Relaxed surfaces of Sc4MgCu3 (Im-3m)

Miller indices refer to the conventional cell with roughly a = 6.7 Å. A slab's termination, or an adsorbate's site, needn't be the most stable one. Unless it was free, the lattice is the bulk crystal's, which may come from another functional.

A (110) slab (9 Cu, 3 Mg and 12 Sc atoms), relaxed in r2SCAN with the first 8 atoms held:
24
Lattice="5.7431 0 0 -1.9144 5.4146 0 0 0 26.623" pbc="T T F"
Cu 0 0 12.139
Sc 2.872 0 12.139
Sc -0.957 2.707 12.139
Mg 1.914 2.707 12.139
Sc 0.957 1.354 14.484
Cu 3.829 1.354 14.484
Cu 0 4.061 14.484
Sc 2.872 4.061 14.484
Mg 0 0 6.732
Sc 2.872 0 7.69
Sc -0.957 2.707 7.69
Cu 1.914 2.707 7.765
Sc 0.902 1.276 9.756
Sc 2.926 4.139 9.756
Cu 3.733 1.421 9.881
Cu 0.095 3.993 9.881
Sc 2.872 0 16.792
Sc -0.957 2.707 16.792
Mg 0 0 16.958
Cu 1.914 2.707 17.021
Cu 3.862 1.33 18.866
Cu -0.033 4.084 18.866
Sc 0.995 1.407 19.263
Sc 2.834 4.008 19.263

A (100) slab (12 Cu, 4 Mg and 16 Sc atoms), relaxed in r2SCAN with the first 16 atoms held:
32
Lattice="6.6316 0 0 0 6.6316 0 0 0 26.5052" pbc="T T F"
Sc 1.658 1.658 10.766
Sc 4.974 1.658 10.766
Sc 1.658 4.974 10.766
Sc 4.974 4.974 10.766
Mg 0 0 12.424
Cu 3.316 0 12.424
Cu 0 3.316 12.424
Cu 3.316 3.316 12.424
Sc 1.658 1.658 14.082
Sc 4.974 1.658 14.082
Sc 1.658 4.974 14.082
Sc 4.974 4.974 14.082
Cu 0 0 15.739
Cu 3.316 0 15.739
Cu 0 3.316 15.739
Mg 3.316 3.316 15.739
Sc 1.571 1.571 7.54
Sc 5.061 1.571 7.54
Sc 1.571 5.061 7.54
Sc 5.061 5.061 7.54
Cu 3.316 0 8.96
Cu 0 3.316 8.96
Mg 3.316 3.316 8.994
Cu 0 0 9.271
Sc 1.588 1.588 17.403
Sc 5.043 1.588 17.403
Sc 1.588 5.043 17.403
Sc 5.043 5.043 17.403
Cu 3.316 3.316 18.65
Cu 3.316 0 18.803
Cu 0 3.316 18.803
Mg 0 0 19.557

A (321) slab (18 Cu, 6 Mg and 24 Sc atoms), relaxed in r2SCAN with the first 16 atoms held:
48
Lattice="5.7431 0 0 -1.9144 14.3258 0 0 0 24.648" pbc="T T F"
Mg 1.914 4.093 10.995
Sc 4.786 4.093 10.995
Sc 0.957 11.256 10.995
Cu 3.829 11.256 10.995
Cu 0 1.535 11.881
Sc 2.872 1.535 11.881
Sc -0.957 8.698 11.881
Cu 1.914 8.698 11.881
Cu 0 6.14 12.767
Sc 2.872 6.14 12.767
Sc -0.957 13.303 12.767
Mg 1.914 13.303 12.767
Sc 0.957 3.581 13.653
Cu 3.829 3.581 13.653
Cu 0 10.744 13.653
Sc 2.872 10.744 13.653
Mg 0.03 0.187 6.879
Sc -0.92 6.907 7.545
Sc 2.914 0.035 7.818
Cu 2.03 7.005 7.905
Sc 2.981 4.412 8.279
Mg 0.473 9.413 8.342
Sc -1.066 11.978 8.463
Cu 1.86 11.864 8.642
Cu 0.162 4.713 8.671
Sc 0.797 2.01 9.235
Sc 3.204 9.134 9.34
Cu 3.693 2.033 9.437
Cu 3.762 6.461 10.008
Sc 0.911 6.803 10.149
Sc 2.976 13.865 10.089
Cu 0.106 13.799 10.241
Sc 0.907 8.177 14.397
Cu 2.035 0.82 14.59
Sc 4.883 1.17 14.594
Mg 3.773 8.157 14.684
Cu 2.035 5.648 15.188
Cu 4.024 12.811 15.175
Sc 4.916 5.507 15.4
Sc 1.202 12.704 15.564
Sc 2.657 3.072 16.111
Cu 1.826 9.87 16.075
Sc -1.021 10.437 16.292
Cu -0.201 7.872 16.739
Cu 3.758 0.74 16.877
Sc 0.944 0.198 17.009
Sc 2.547 7.32 17.117
Mg -0.249 3.018 17.213
